Relaxed structures from a DFT study of one V atom on free-standing monolayer 1H-MoS2 with O in place of one S of the upper face

They can include metastable forms and reference structures, such as a clean host or a free molecule. Learned potentials proposed many of the starting structures, and made any amorphous part.

A slab (Mo27OS53V, net moment 3 μB), relaxed in r2SCAN+rVV10:
82
Lattice="14.2758 8.2421 0 -14.2758 8.2421 0 0 0 17" pbc="T T F"
S -0.001 16.48 6.38
S -1.599 2.743 6.481
S 1.597 2.743 6.481
S 4.761 2.748 6.514
S -9.514 5.492 6.508
S -6.347 5.493 6.521
S -3.177 5.492 6.516
S -0.001 5.498 6.503
S 3.175 5.492 6.516
S 6.345 5.493 6.521
S 9.512 5.492 6.507
S -7.939 8.244 6.521
S -4.764 8.239 6.524
S -1.59 8.24 6.52
S 1.588 8.24 6.52
S 4.761 8.24 6.524
S 7.937 8.245 6.521
S -11.104 8.255 6.489
S 11.103 8.254 6.489
S -6.346 10.987 6.522
S -3.172 10.982 6.516
S -0.001 10.977 6.517
S 3.17 10.982 6.516
S 6.344 10.987 6.522
S 9.513 10.99 6.514
S -1.595 13.715 6.486
S 1.592 13.716 6.487
Mo -0.002 14.688 7.947
Mo -1.546 0.899 8.001
Mo 1.544 0.899 8.001
Mo -0.001 3.648 8.039
Mo -11.107 6.42 8.05
Mo 11.104 6.419 8.05
Mo -6.344 3.661 8.077
Mo -3.168 3.652 8.064
Mo 3.166 3.653 8.064
Mo 6.342 3.662 8.077
Mo -7.937 6.41 8.074
Mo -4.76 6.405 8.078
Mo -1.587 6.402 8.069
Mo 1.585 6.402 8.069
Mo 4.758 6.405 8.078
Mo 7.935 6.41 8.074
Mo -9.536 9.163 8.071
Mo -6.352 9.156 8.079
Mo -3.176 9.155 8.079
Mo -0.001 9.151 8.076
Mo 3.174 9.156 8.079
Mo 6.349 9.156 8.079
Mo 9.534 9.163 8.071
Mo -4.755 11.905 8.073
Mo -1.587 11.899 8.064
Mo 1.584 11.899 8.064
Mo 4.753 11.905 8.073
O -0.001 0.084 9.185
S -4.749 2.745 9.629
S -1.561 2.7 9.593
S 1.56 2.7 9.593
S 4.747 2.745 9.629
S -9.53 5.501 9.621
S -6.35 5.494 9.632
S -3.167 5.481 9.627
S -0.001 5.469 9.614
S 3.165 5.481 9.627
S 6.347 5.494 9.632
S 9.527 5.5 9.621
S -11.169 8.246 9.604
S -7.95 8.244 9.63
S -4.763 8.238 9.635
S -1.587 8.232 9.631
S 1.585 8.232 9.631
S 4.761 8.238 9.635
S 7.948 8.243 9.63
S 11.168 8.246 9.604
S -6.344 10.991 9.632
S -3.171 10.993 9.632
S -0.001 10.989 9.626
S 3.168 10.993 9.633
S 6.342 10.991 9.632
S -1.587 13.784 9.664
S 1.583 13.786 9.663
V -0.003 15.274 10.62

A slab (Mo27OS53V, net moment 3 μB), relaxed in r2SCAN+rVV10:
82
Lattice="14.2758 8.2421 0 -14.2758 8.2421 0 0 0 17" pbc="T T F"
S -0.001 0.001 6.205
S -11.114 8.258 6.344
S 11.111 8.258 6.344
S -1.575 13.732 6.332
S 1.572 13.732 6.332
S -1.581 2.747 6.4
S 1.578 2.747 6.4
S -4.759 2.753 6.376
S 4.756 2.753 6.376
S -9.514 5.493 6.353
S -6.343 5.498 6.378
S -3.174 5.492 6.393
S -0.001 5.482 6.425
S 3.171 5.492 6.393
S 6.341 5.498 6.378
S 9.512 5.493 6.353
S -7.939 8.248 6.372
S -4.76 8.24 6.383
S -1.589 8.236 6.387
S 1.586 8.236 6.387
S 4.757 8.24 6.383
S 7.937 8.248 6.372
S -6.346 10.988 6.372
S -3.169 10.989 6.368
S -0.001 10.979 6.366
S 3.166 10.989 6.368
S 6.344 10.988 6.372
Mo -0.001 14.72 7.847
Mo -3.187 3.659 7.943
Mo 3.185 3.659 7.943
Mo -7.941 6.413 7.924
Mo -4.764 6.41 7.945
Mo 4.761 6.41 7.945
Mo 7.939 6.413 7.924
Mo -12.759 9.094 7.868
Mo 12.756 9.094 7.868
Mo -9.535 9.159 7.925
Mo -6.351 9.16 7.932
Mo -3.174 9.167 7.936
Mo -0.001 9.162 7.94
Mo 3.171 9.167 7.936
Mo 6.349 9.16 7.932
Mo 9.532 9.159 7.925
Mo -7.927 11.905 7.932
Mo -4.754 11.911 7.92
Mo -1.577 11.919 7.914
Mo 1.574 11.919 7.914
Mo 4.751 11.911 7.92
Mo 7.924 11.905 7.932
Mo -3.161 14.656 7.891
Mo 3.158 14.656 7.891
Mo -0.001 3.646 7.957
Mo -1.605 6.415 7.955
Mo 1.603 6.415 7.954
O -0.001 16.458 8.941
S -1.549 13.791 9.443
S 1.547 13.791 9.443
S -1.637 2.633 9.546
S 1.634 2.633 9.546
S -6.361 5.496 9.489
S -3.185 5.486 9.507
S 3.183 5.486 9.507
S 6.359 5.496 9.489
S -11.161 8.224 9.454
S -7.95 8.242 9.483
S 7.947 8.242 9.483
S 11.158 8.224 9.454
S -4.765 8.25 9.492
S -1.595 8.262 9.5
S 1.593 8.262 9.499
S 4.763 8.25 9.492
S -9.506 10.979 9.491
S -6.336 10.994 9.484
S -3.163 11.013 9.48
S -0.001 11.01 9.48
S 3.16 11.013 9.48
S 6.334 10.994 9.484
S 9.503 10.979 9.491
S -4.737 13.747 9.467
S 4.734 13.747 9.467
S -0.001 5.562 9.58
V -0.001 3.623 10.795

A slab (Mo27OS53V, net moment 3 μB), relaxed in r2SCAN+rVV10:
82
Lattice="14.2758 8.2421 0 -14.2758 8.2421 0 0 0 17" pbc="T T F"
S -0.001 0.006 6.349
S -11.103 8.265 6.447
S 11.101 8.265 6.446
S -1.574 13.735 6.446
S 1.571 13.736 6.446
S -1.597 2.755 6.472
S 1.595 2.756 6.472
S 4.774 2.755 6.464
S -9.52 5.503 6.461
S -6.347 5.508 6.472
S -3.175 5.512 6.472
S -0.001 5.484 6.497
S 3.172 5.512 6.472
S 6.345 5.508 6.473
S 9.517 5.503 6.461
S -1.583 8.242 6.488
S 1.581 8.242 6.488
S -7.933 8.257 6.471
S -4.756 8.253 6.48
S 4.754 8.254 6.48
S 7.93 8.257 6.471
S -6.337 10.998 6.471
S -3.165 10.995 6.476
S -0.001 10.988 6.476
S 3.162 10.995 6.476
S 6.334 10.998 6.471
S 9.5 10.997 6.463
Mo -6.355 3.673 8.024
Mo -3.192 3.677 8.001
Mo 3.19 3.677 8.002
Mo 6.353 3.673 8.025
Mo -11.119 6.426 8.001
Mo -7.939 6.424 8.024
Mo -4.76 6.42 8.033
Mo -1.588 6.41 8.046
Mo 1.586 6.41 8.046
Mo 4.758 6.421 8.033
Mo 7.936 6.424 8.024
Mo 11.117 6.426 8.001
Mo -12.728 9.129 7.962
Mo 12.726 9.128 7.962
Mo -9.525 9.168 8.024
Mo -6.346 9.169 8.032
Mo -3.169 9.167 8.038
Mo -0.001 9.166 8.042
Mo 3.167 9.168 8.038
Mo 6.344 9.169 8.031
Mo 9.523 9.168 8.023
Mo -4.751 11.919 8.026
Mo -1.577 11.922 8.027
Mo 1.575 11.922 8.027
Mo 4.748 11.919 8.026
Mo -0.001 14.701 7.969
Mo -0.001 3.647 8.052
O -0.002 16.445 9.109
S -4.764 2.759 9.576
S 4.762 2.759 9.576
S -9.537 5.516 9.572
S -6.355 5.505 9.582
S -3.179 5.489 9.59
S -0.001 5.489 9.603
S 3.177 5.49 9.59
S 6.353 5.505 9.582
S 9.535 5.516 9.572
S -11.157 8.246 9.56
S -1.588 8.247 9.598
S 1.586 8.247 9.598
S 11.154 8.246 9.56
S -7.943 8.252 9.583
S -4.761 8.252 9.591
S 4.759 8.252 9.591
S 7.941 8.252 9.583
S -6.338 11.004 9.584
S -3.165 11.01 9.586
S -0.001 11.007 9.591
S 3.162 11.01 9.586
S 6.336 11.004 9.584
S -1.557 13.79 9.556
S 1.555 13.79 9.556
S -1.568 2.689 9.653
S 1.567 2.692 9.653
V 0.004 1.174 10.651

A slab (Mo27OS53V, net moment 3 μB), relaxed in r2SCAN+rVV10:
82
Lattice="14.2758 8.2421 0 -14.2758 8.2421 0 0 0 17" pbc="T T F"
V -1.648 0.951 6.219
S -14.192 8.193 7.341
S -1.594 2.837 7.518
S 11.022 8.204 7.518
S 1.616 2.748 7.594
S -4.784 2.761 7.628
S -9.513 5.491 7.644
S -3.185 5.514 7.647
S 0.009 5.523 7.633
S 7.907 8.243 7.647
S -11.083 8.253 7.607
S -9.504 10.993 7.65
S 0.003 10.976 7.65
S -4.779 13.714 7.633
S -1.573 13.71 7.594
S 1.586 13.713 7.608
S -6.351 5.505 7.661
S 3.178 5.498 7.657
S 6.339 5.494 7.663
S -7.93 8.245 7.661
S -4.763 8.247 7.67
S -1.589 8.246 7.663
S 1.589 8.247 7.666
S 4.751 8.242 7.67
S -6.348 10.983 7.665
S -3.174 10.982 7.657
S 3.17 10.986 7.661
S 6.332 10.989 7.661
Mo -1.516 0.875 9.053
Mo 1.534 0.884 9.098
Mo 0.02 3.655 9.149
Mo -3.156 14.638 9.149
Mo 0 14.712 9.098
Mo 3.17 3.649 9.192
Mo -6.352 3.666 9.207
Mo -3.187 3.657 9.176
Mo 6.344 3.663 9.219
Mo -11.121 6.42 9.169
Mo -7.942 6.415 9.215
Mo -4.761 6.412 9.219
Mo -1.586 6.404 9.204
Mo 1.586 6.408 9.212
Mo 4.756 6.408 9.223
Mo 7.936 6.413 9.204
Mo -9.531 9.16 9.201
Mo -6.351 9.158 9.226
Mo -3.172 9.161 9.223
Mo -0.001 9.158 9.219
Mo 3.168 9.162 9.226
Mo 6.342 9.158 9.219
Mo 9.515 9.172 9.176
Mo -4.757 11.906 9.211
Mo -1.575 11.914 9.192
Mo 1.576 11.915 9.201
Mo 4.749 11.912 9.214
O -0.008 0.004 10.128
S -4.747 2.74 10.746
S -1.553 2.66 10.658
S 1.55 2.678 10.706
S -0.001 5.456 10.745
S 9.549 5.514 10.745
S -11.186 8.251 10.717
S 11.195 8.257 10.658
S -1.545 13.801 10.706
S 1.537 13.803 10.717
S 4.742 2.741 10.764
S -9.551 5.513 10.756
S -6.353 5.493 10.771
S -3.165 5.468 10.758
S 3.162 5.471 10.767
S 6.354 5.499 10.773
S -7.956 8.244 10.773
S -4.759 8.242 10.781
S -1.585 8.231 10.773
S 1.582 8.236 10.777
S 4.758 8.242 10.781
S 7.957 8.248 10.758
S -6.342 10.995 10.777
S -3.158 11.009 10.767
S -0.003 11.006 10.764
S 3.157 11.009 10.773
S 6.341 10.996 10.771

A slab (Mo27OS53V, net moment 1 μB), relaxed in r2SCAN+rVV10:
82
Lattice="14.2758 8.2421 0 -14.2758 8.2421 0 0 0 17" pbc="T T F"
S -4.766 2.762 6.629
S -1.574 2.868 6.585
S -9.511 5.501 6.65
S -6.34 5.517 6.644
S -3.174 5.551 6.641
S 7.89 8.23 6.641
S 11.014 8.186 6.586
S 6.337 10.99 6.644
S -0.047 0.037 6.726
S 1.599 2.713 6.711
S 4.752 2.759 6.691
S 0.016 5.51 6.681
S 3.166 5.479 6.695
S 6.335 5.492 6.678
S 1.58 8.247 6.682
S 4.74 8.232 6.668
S -11.109 8.261 6.68
S -7.926 8.262 6.664
S -4.75 8.279 6.668
S -1.58 8.268 6.678
S -6.343 11.008 6.682
S -3.154 11.019 6.695
S -0.005 11.005 6.691
S 3.167 10.991 6.664
S -4.755 13.731 6.681
S 1.576 13.747 6.68
S -1.541 13.758 6.711
Mo -1.77 1.032 8.05
Mo -6.347 3.675 8.188
Mo -3.171 3.719 8.18
Mo 0.01 3.673 8.231
Mo 6.344 3.67 8.243
Mo -11.085 6.41 8.218
Mo -7.924 6.419 8.207
Mo -4.758 6.437 8.209
Mo -1.588 6.431 8.225
Mo 1.589 6.419 8.244
Mo 4.753 6.409 8.238
Mo 7.921 6.417 8.225
Mo 11.109 6.412 8.232
Mo 9.478 9.144 8.18
Mo -9.506 9.161 8.235
Mo -6.341 9.173 8.228
Mo -3.165 9.179 8.238
Mo 0.003 9.171 8.243
Mo 3.17 9.163 8.228
Mo 6.331 9.16 8.209
Mo -4.756 11.914 8.244
Mo 1.598 11.909 8.235
Mo 4.764 11.91 8.207
Mo 3.169 3.653 8.263
Mo -12.676 9.112 8.266
Mo -1.57 11.929 8.263
Mo 0.056 14.678 8.266
O -13.838 7.999 9.639
S -4.759 2.758 9.721
S 1.564 2.707 9.812
S -1.594 2.778 9.776
S -9.498 5.494 9.767
S -6.34 5.497 9.756
S -3.184 5.518 9.767
S -0.005 5.51 9.787
S 3.171 5.497 9.805
S 6.346 5.505 9.794
S 9.511 5.507 9.787
S -11.059 8.227 9.794
S -7.917 8.238 9.779
S 11.082 8.249 9.776
S -4.758 8.254 9.782
S -1.586 8.252 9.794
S 1.591 8.254 9.796
S 4.757 8.251 9.782
S 7.915 8.256 9.767
S -9.509 10.985 9.804
S -6.344 10.995 9.796
S -3.166 11.005 9.805
S 0.017 11 9.804
S 3.192 10.994 9.779
S 6.354 10.999 9.756
S 1.63 13.721 9.794
S -1.553 13.791 9.812
V -0.957 0.564 10.415

A slab (Mo27OS53V, net moment 3 μB), relaxed in r2SCAN+rVV10:
82
Lattice="14.2758 8.2421 0 -14.2758 8.2421 0 0 0 17" pbc="T T F"
S -0.001 15.849 6.256
S -1.665 13.682 7.41
S 1.664 13.682 7.41
S -1.575 2.744 7.467
S 1.571 2.743 7.467
S -9.467 5.492 7.536
S -0.001 5.508 7.55
S 9.465 5.492 7.536
S -10.968 8.29 7.529
S 10.967 8.29 7.53
S -3.187 10.977 7.534
S -0.001 10.969 7.511
S 3.185 10.976 7.534
V -0.001 0.926 7.647
S -6.333 5.496 7.579
S -3.185 5.491 7.57
S 3.183 5.49 7.57
S 6.331 5.496 7.579
S -7.876 8.245 7.582
S -4.744 8.244 7.576
S -1.589 8.234 7.556
S 1.586 8.234 7.556
S 4.742 8.244 7.576
S 7.874 8.245 7.582
S -9.478 10.981 7.595
S -6.347 10.984 7.574
S 6.345 10.984 7.574
S 9.476 10.981 7.595
Mo -0.001 14.706 8.743
Mo -11.085 6.43 9.037
Mo 11.084 6.43 9.037
Mo -1.584 11.929 9.045
Mo 1.582 11.929 9.044
Mo -3.186 3.656 9.119
Mo -0.002 3.683 9.089
Mo 3.184 3.656 9.119
Mo 6.358 3.671 9.141
Mo -7.909 6.415 9.131
Mo -4.751 6.415 9.135
Mo -1.586 6.404 9.117
Mo 1.584 6.403 9.117
Mo 4.749 6.415 9.134
Mo 7.907 6.416 9.131
Mo -12.397 9.234 9.142
Mo -6.312 9.16 9.144
Mo -3.156 9.167 9.117
Mo -0.001 9.162 9.1
Mo 3.153 9.167 9.117
Mo 6.31 9.16 9.144
Mo 12.396 9.235 9.143
Mo -4.754 11.908 9.103
Mo 4.752 11.908 9.103
Mo 7.916 11.913 9.141
Mo -9.435 9.142 9.162
Mo 9.433 9.142 9.162
O -0.001 0.136 9.476
S -1.475 13.875 10.481
S 1.473 13.875 10.481
S -3.134 11.033 10.648
S -0.001 11.038 10.618
S 3.132 11.033 10.648
S -4.728 13.741 10.639
S 4.726 13.74 10.639
S -4.775 2.756 10.695
S -1.589 2.766 10.688
S 1.586 2.765 10.687
S 4.773 2.756 10.695
S -6.34 5.501 10.697
S -3.172 5.482 10.681
S -0.001 5.484 10.669
S 3.17 5.481 10.68
S 6.338 5.501 10.696
S -11.027 8.15 10.744
S -7.87 8.226 10.717
S -1.573 8.248 10.67
S 1.571 8.248 10.67
S 7.868 8.226 10.717
S 11.025 8.151 10.744
S -4.72 8.251 10.693
S 4.718 8.251 10.692
S -6.315 11.005 10.689
S 6.313 11.005 10.689

A slab (Mo27OS53V, net moment 3 μB), relaxed in r2SCAN+rVV10:
82
Lattice="14.2758 8.2421 0 -14.2758 8.2421 0 0 0 17" pbc="T T F"
S -0.001 16.105 5.858
V -0.001 0.858 7.48
S -1.557 2.676 7.935
S 1.555 2.676 7.935
S -9.525 5.507 7.987
S -6.352 5.499 7.989
S -3.177 5.479 7.978
S -0.001 5.483 7.967
S 3.175 5.479 7.978
S 6.35 5.499 7.989
S 9.523 5.507 7.987
S -7.949 8.249 7.998
S -1.589 8.248 7.97
S 1.587 8.248 7.97
S 7.947 8.249 7.998
S -11.141 8.254 8.004
S -4.762 8.25 7.984
S 4.759 8.25 7.984
S 11.139 8.254 8.004
S -9.51 10.976 7.992
S -6.345 10.994 7.99
S -3.164 11.017 7.975
S -0.001 11.014 7.961
S 3.161 11.017 7.975
S 6.343 10.994 7.99
S 9.507 10.976 7.992
S -1.559 13.812 7.958
S 1.557 13.812 7.958
Mo -3.166 3.632 9.527
Mo -0.001 3.641 9.524
Mo 3.164 3.632 9.527
Mo -6.344 3.666 9.546
Mo 6.342 3.666 9.546
Mo -11.124 6.43 9.536
Mo -7.938 6.416 9.549
Mo -4.756 6.41 9.535
Mo -1.585 6.403 9.521
Mo 1.583 6.403 9.521
Mo 4.753 6.41 9.535
Mo 7.936 6.416 9.549
Mo 11.122 6.43 9.536
Mo -6.348 9.162 9.545
Mo -3.166 9.174 9.529
Mo -0.001 9.173 9.52
Mo 3.164 9.174 9.529
Mo 6.346 9.162 9.545
Mo -4.752 11.917 9.538
Mo 4.75 11.917 9.538
Mo -1.566 11.951 9.518
Mo 1.564 11.951 9.518
Mo -0.001 14.837 9.453
Mo -12.729 9.109 9.582
Mo 12.727 9.109 9.582
Mo -9.536 9.16 9.564
Mo 9.534 9.16 9.564
O -0.001 0.023 10.627
S -1.556 2.727 11.102
S 1.554 2.726 11.102
S -4.744 2.756 11.102
S 4.741 2.756 11.102
S -6.342 5.501 11.099
S -3.165 5.474 11.079
S -0.001 5.481 11.073
S 3.163 5.474 11.079
S 6.339 5.501 11.099
S -11.13 8.214 11.142
S -7.934 8.245 11.108
S -4.747 8.249 11.09
S -1.581 8.246 11.076
S 1.579 8.246 11.076
S 4.744 8.249 11.09
S 7.932 8.245 11.108
S 11.127 8.214 11.142
S -6.339 10.996 11.098
S -3.146 11.019 11.081
S -0.001 11.018 11.073
S 3.144 11.019 11.081
S 6.337 10.997 11.098
S -4.742 13.742 11.095
S 4.739 13.742 11.095
S -1.511 13.826 11.056
S 1.508 13.826 11.056

A slab (Mo27OS53V, net moment 3 μB), relaxed in r2SCAN+rVV10:
82
Lattice="14.2758 8.2421 0 -14.2758 8.2421 0 0 0 17" pbc="T T F"
S 11.108 7.508 6.271
S 0.12 0.084 7.345
S -1.429 13.652 7.332
S -4.724 2.746 7.432
S -4.87 13.662 7.387
S 1.656 13.732 7.431
S -1.58 2.778 7.484
S 1.66 2.753 7.513
S 4.785 2.761 7.516
S -9.475 5.491 7.493
S -6.332 5.502 7.517
S -3.155 5.515 7.516
S 0.035 5.494 7.53
S 3.184 5.501 7.541
S 6.314 5.506 7.515
S -4.738 8.237 7.51
S -1.564 8.225 7.516
S 1.595 8.237 7.53
S 4.721 8.245 7.547
S -11.004 8.257 7.455
S -7.892 8.252 7.506
S 7.827 8.291 7.532
S -6.349 10.972 7.489
S -3.156 10.963 7.461
S 0.045 10.955 7.473
S 3.188 10.983 7.513
S 6.323 10.979 7.55
Mo 11.243 9.146 7.707
Mo -3.127 14.6 8.709
Mo 0.062 14.711 8.901
Mo -11.065 6.429 9.019
Mo 7.925 6.432 9.029
Mo -12.588 9.105 9
Mo -4.747 11.907 9.005
Mo -1.545 11.917 8.981
Mo 1.598 11.926 9.033
Mo -6.354 3.683 9.081
Mo -3.194 3.708 9.071
Mo 0.061 3.658 9.08
Mo 3.209 3.662 9.087
Mo -7.914 6.427 9.064
Mo -4.741 6.416 9.077
Mo -1.565 6.401 9.083
Mo 1.6 6.416 9.096
Mo 4.749 6.417 9.103
Mo -9.472 9.162 9.065
Mo -6.316 9.164 9.066
Mo -3.15 9.162 9.054
Mo 0.009 9.161 9.069
Mo 3.152 9.168 9.098
Mo 6.266 9.151 9.131
Mo -7.908 11.907 9.064
Mo 4.752 11.923 9.076
V -1.038 1.023 9.161
Mo 9.216 9.296 9.17
S 11.249 8.358 9.96
O -14.108 8.182 10.084
S -1.576 13.854 10.411
S 9.648 5.574 10.452
S 1.56 13.806 10.542
S 1.628 2.676 10.616
S -1.529 2.759 10.63
S -9.518 5.523 10.613
S -6.351 5.513 10.63
S -3.158 5.506 10.644
S 0.029 5.478 10.647
S 6.384 5.492 10.616
S -11.067 8.224 10.611
S -7.897 8.253 10.628
S -4.729 8.258 10.625
S -1.576 8.252 10.627
S -9.475 10.989 10.633
S -6.295 11.015 10.607
S -3.136 11.038 10.567
S -0.002 11.035 10.587
S 3.148 11.031 10.629
S 6.321 11.022 10.649
S -4.789 2.844 10.689
S 3.18 5.483 10.658
S 4.697 8.237 10.682
S 7.837 8.174 10.729
S 1.568 8.255 10.651

A slab (Mo27OS53V, net moment 3 μB), relaxed in r2SCAN+rVV10:
82
Lattice="14.2758 8.2421 0 -14.2758 8.2421 0 0 0 17" pbc="T T F"
S -13.801 8.046 6.462
S 11.508 8.078 6.661
S -1.585 2.786 6.869
S 1.695 2.79 6.855
S -10.855 8.196 6.874
S 1.721 13.612 6.922
S 0.003 5.531 6.987
S 3.19 5.522 7.037
S -3.188 5.586 7.035
S -7.815 8.226 7.035
S -9.438 10.998 6.994
S 0.026 10.981 7.039
S -1.54 13.702 6.958
S 4.871 13.67 7.042
S -6.296 5.441 7.136
S 6.336 5.518 7.124
S 9.48 5.581 7.112
S 1.577 8.248 7.065
S -4.726 8.264 7.082
S -1.581 8.277 7.054
S 3.22 10.948 7.092
S -6.305 11.02 7.064
S -3.162 11.029 7.057
S 4.719 8.237 7.151
S 6.362 10.938 7.213
S 7.826 8.261 7.309
S 9.525 10.879 7.256
V -0.886 0.719 7.941
Mo -12.518 9.104 8.289
Mo 0.153 14.668 8.342
Mo 0.06 3.618 8.431
Mo 11.195 9.514 8.419
Mo 3.199 3.634 8.519
Mo -11.027 6.399 8.496
Mo 11.172 6.494 8.533
Mo -9.435 9.148 8.536
Mo -3.142 3.86 8.634
Mo -7.885 6.422 8.627
Mo -1.575 6.432 8.596
Mo 1.566 6.388 8.59
Mo -6.3 9.185 8.624
Mo -3.147 9.199 8.624
Mo -0.003 9.172 8.614
Mo -7.926 11.889 8.615
Mo -4.737 11.949 8.623
Mo 1.619 11.899 8.588
Mo -1.538 11.95 8.575
Mo -4.729 6.448 8.663
Mo 4.708 6.383 8.672
Mo 3.115 9.14 8.671
Mo 4.761 11.902 8.678
Mo -6.36 3.68 8.775
Mo 7.85 6.391 8.758
Mo 6.184 9.126 8.813
Mo 9.017 9.119 9.134
O -14.088 8.24 9.263
S -1.537 2.5 9.888
S 1.585 2.615 9.966
S -11.102 8.244 10.014
S 1.606 13.823 10.043
S -1.444 13.894 10.019
S -0.002 5.377 10.087
S -9.535 10.948 10.116
S 3.107 5.404 10.153
S 6.261 5.394 10.237
S -9.526 5.548 10.158
S -6.343 5.564 10.244
S -3.112 5.587 10.24
S 1.518 8.199 10.187
S -7.908 8.271 10.16
S -4.725 8.298 10.198
S -1.569 8.261 10.17
S -6.318 11.015 10.177
S 0.013 11.033 10.152
S 3.131 11.007 10.209
S -3.12 11.058 10.162
S -4.678 13.765 10.167
S 4.573 8.177 10.29
S 10.903 8.177 10.308
S 6.275 11.03 10.314
S -4.751 2.916 10.362
S 7.544 8.041 10.538

A slab (Mo27OS53V, net moment 3 μB), relaxed in r2SCAN+rVV10:
82
Lattice="14.2758 8.2421 0 -14.2758 8.2421 0 0 0 17" pbc="T T F"
S -14.044 8.108 6.727
S -1.604 3.074 6.821
S 10.811 8.093 6.821
S 1.591 2.745 7.031
S -4.773 2.755 7.042
S 4.76 2.752 7.048
S -9.483 5.474 7.013
S -6.34 5.505 7.035
S -3.196 5.574 7.044
S -11.018 8.236 6.98
S -7.905 8.244 7.039
S 7.85 8.222 7.044
S -0.004 10.985 7.048
S 3.183 10.965 7.039
S 6.338 10.979 7.035
S -1.583 13.733 7.031
S 1.634 13.665 6.98
S 0.017 5.547 7.056
S 3.163 5.488 7.061
S 6.319 5.482 7.058
S 4.732 8.223 7.059
S -4.756 8.274 7.059
S -1.588 8.27 7.057
S 1.58 8.251 7.06
S -6.356 10.989 7.061
S -3.172 11 7.061
S -4.796 13.695 7.056
V -1.61 0.928 7.401
Mo -11.078 6.395 8.542
Mo -12.648 9.086 8.492
Mo 0.083 14.651 8.492
Mo 3.159 3.643 8.603
Mo -6.356 3.669 8.587
Mo -3.175 3.729 8.57
Mo -0.016 3.687 8.578
Mo 6.332 3.658 8.618
Mo -7.925 6.409 8.59
Mo -4.773 6.441 8.607
Mo -1.591 6.446 8.61
Mo 1.588 6.426 8.619
Mo 4.742 6.396 8.622
Mo 7.897 6.396 8.61
Mo 11.074 6.412 8.579
Mo -9.497 9.148 8.587
Mo 9.458 9.126 8.571
Mo -6.348 9.164 8.616
Mo -3.169 9.179 8.622
Mo -0.002 9.171 8.618
Mo 3.165 9.156 8.616
Mo 6.31 9.154 8.607
Mo -4.772 11.895 8.619
Mo -1.576 11.926 8.603
Mo 1.604 11.892 8.587
Mo 4.763 11.9 8.59
Mo -1.398 0.806 9.481
O -14.012 8.089 9.648
S -4.758 2.746 10.105
S 1.547 2.66 10.101
S -9.522 5.497 10.133
S -11.108 8.223 10.103
S 1.6 13.75 10.103
S -1.531 13.814 10.101
S -6.353 5.494 10.155
S -3.195 5.534 10.153
S 0.007 5.507 10.152
S 3.155 5.468 10.174
S 6.328 5.484 10.18
S -7.935 8.231 10.159
S 4.74 8.234 10.175
S 7.885 8.241 10.154
S -4.762 8.261 10.175
S -1.586 8.261 10.18
S 1.581 8.254 10.179
S -9.534 10.969 10.16
S -6.358 10.988 10.179
S -3.159 11.016 10.174
S 0.009 11.013 10.16
S 3.179 10.997 10.159
S 6.341 10.996 10.155
S -4.766 13.724 10.153
S -1.618 2.968 10.273
S 10.896 8.159 10.273

A slab (Mo27OS53V, net moment 3 μB), relaxed in r2SCAN+rVV10:
82
Lattice="14.2758 8.2421 0 -14.2758 8.2421 0 0 0 17" pbc="T T F"
S 1.875 13.544 6.748
S -1.602 3.028 6.841
S -0.022 16.464 6.886
S 1.575 2.747 7.001
S -4.753 2.753 7.002
S 9.353 5.402 6.961
S -9.418 5.465 6.971
S -6.321 5.504 7.004
S 3.164 5.478 7.012
S 6.299 5.454 7.037
S -3.199 5.595 6.991
S 0.014 5.599 6.974
S -7.963 8.239 7.023
S 1.61 8.249 6.989
S 4.8 8.19 7.008
S 7.951 8.213 7.031
S -11.153 8.259 7.002
S -4.79 8.28 7.022
S -1.605 8.286 7.001
S 3.281 10.889 6.954
S -9.547 10.968 7.031
S -6.399 10.956 7.04
S -3.198 10.999 7.028
S 0.006 10.965 6.974
S 6.397 10.954 6.999
S -1.655 13.736 7.022
S 11.147 8.244 7.052
Mo 0.409 14.293 8.351
Mo 1.475 0.904 8.528
Mo -1.537 1.384 8.467
Mo -3.179 3.766 8.535
Mo -0.01 3.778 8.518
Mo 3.222 9.117 8.549
Mo 0.016 9.166 8.544
Mo 1.699 11.805 8.484
Mo 4.811 11.869 8.535
Mo 3.236 14.595 8.489
Mo -6.319 3.668 8.56
Mo 3.139 3.651 8.573
Mo 10.784 6.228 8.601
Mo -7.906 6.398 8.563
Mo 1.594 6.441 8.556
Mo 4.737 6.38 8.584
Mo 7.873 6.368 8.601
Mo -4.769 6.455 8.571
Mo -1.588 6.468 8.551
Mo -9.572 9.132 8.576
Mo -6.389 9.144 8.593
Mo 6.369 9.13 8.571
Mo -3.191 9.181 8.577
Mo 9.521 9.179 8.572
Mo -7.976 11.874 8.601
Mo -4.823 11.873 8.6
Mo -1.57 11.886 8.553
V -1.448 15.596 8.55
O -0.188 0.277 9.583
S 1.517 2.73 10.094
S 4.699 2.711 10.142
S -4.733 2.77 10.11
S -6.331 5.495 10.127
S 3.138 5.481 10.133
S -3.179 5.567 10.117
S 0.007 5.566 10.108
S -11.227 8.197 10.079
S -7.983 8.215 10.137
S 4.779 8.216 10.131
S 7.952 8.242 10.134
S -4.776 8.264 10.143
S -1.578 8.278 10.116
S 1.604 8.26 10.11
S 11.188 8.265 10.072
S 3.239 10.936 10.092
S -3.157 11.005 10.131
S 0.051 10.991 10.08
S 6.375 10.977 10.113
S 1.741 13.616 10.095
S 4.792 13.709 10.089
S -1.527 13.799 10.068
S -1.583 2.959 10.162
S 6.284 5.464 10.159
S -6.399 10.947 10.162
S 9.364 5.405 10.252
